Relaxed surfaces of SmCo2Ge2 (I4/mmm)

Miller indices refer to the conventional cell with roughly a = 4.0 Å, c = 10.1 Å. A slab's termination, or an adsorbate's site, needn't be the most stable one. Unless it was free, the lattice is the bulk crystal's, which may come from another functional.

A (001) slab (8 Co, 8 Ge and 4 Sm atoms), relaxed in RPBE with the first 12 atoms held:
20
Lattice="5.8006 0 0 0 5.7028 0 0 0 24.2914" pbc="T T F"
Ge 0 0 6.542
Ge 2.9 2.851 6.542
Co 1.45 1.426 7.703
Co 4.35 1.426 7.703
Co 1.45 4.277 7.703
Co 4.35 4.277 7.703
Ge 2.9 0 8.887
Ge 0 2.851 8.887
Sm 0 0 10.226
Sm 2.9 2.851 10.226
Ge 2.9 0 11.565
Ge 0 2.851 11.565
Co 1.45 1.426 12.802
Co 4.35 1.426 12.802
Co 1.45 4.277 12.802
Co 4.35 4.277 12.802
Ge 0 0 14.115
Ge 2.9 2.851 14.115
Sm 2.9 0 14.966
Sm 0 2.851 14.966

A (001) slab with H added as an adsorbate (8 Co, 8 Ge, 1 H and 4 Sm atoms), relaxed in RPBE with the first 12 atoms held:
21
Lattice="0 5.7028 0 -5.8006 0 0 0 0 24.2914" pbc="T T F"
Ge 0 0 6.542
Ge -2.9 2.851 6.542
Co -4.35 1.426 7.703
Co -1.45 1.426 7.703
Co -4.35 4.277 7.703
Co -1.45 4.277 7.703
Ge -2.9 0 8.887
Ge 0 2.851 8.887
Sm 0 0 10.226
Sm -2.9 2.851 10.226
Ge -2.9 0 11.565
Ge 0 2.851 11.565
Co -1.45 1.426 12.717
Co -4.35 1.426 12.785
Co -4.35 4.277 12.838
Co -1.45 4.277 12.778
Ge -0.063 0.06 14.056
Ge -2.838 2.791 14.057
Sm -5.676 2.969 15.064
Sm -3.025 5.585 15.063
H -4.351 4.278 16.404

A (001) slab with S added as an adsorbate (8 Co, 8 Ge, 1 S and 4 Sm atoms), relaxed in RPBE with the first 12 atoms held:
21
Lattice="0 5.7028 0 -5.8006 0 0 0 0 24.2914" pbc="T T F"
Ge 0 0 6.542
Ge -2.9 2.851 6.542
Co -4.35 1.426 7.703
Co -1.45 1.426 7.703
Co -4.35 4.277 7.703
Co -1.45 4.277 7.703
Ge -2.9 0 8.887
Ge 0 2.851 8.887
Sm 0 0 10.226
Sm -2.9 2.851 10.226
Ge -2.9 0 11.565
Ge 0 2.851 11.565
Co -4.412 1.37 12.803
Co -1.389 1.37 12.803
Co -4.412 4.333 12.803
Co -1.389 4.333 12.803
Ge -2.9 2.851 13.804
Ge 0 0 14.269
Sm -2.9 0 15.142
Sm 0 2.852 15.147
S -2.901 2.851 16.313
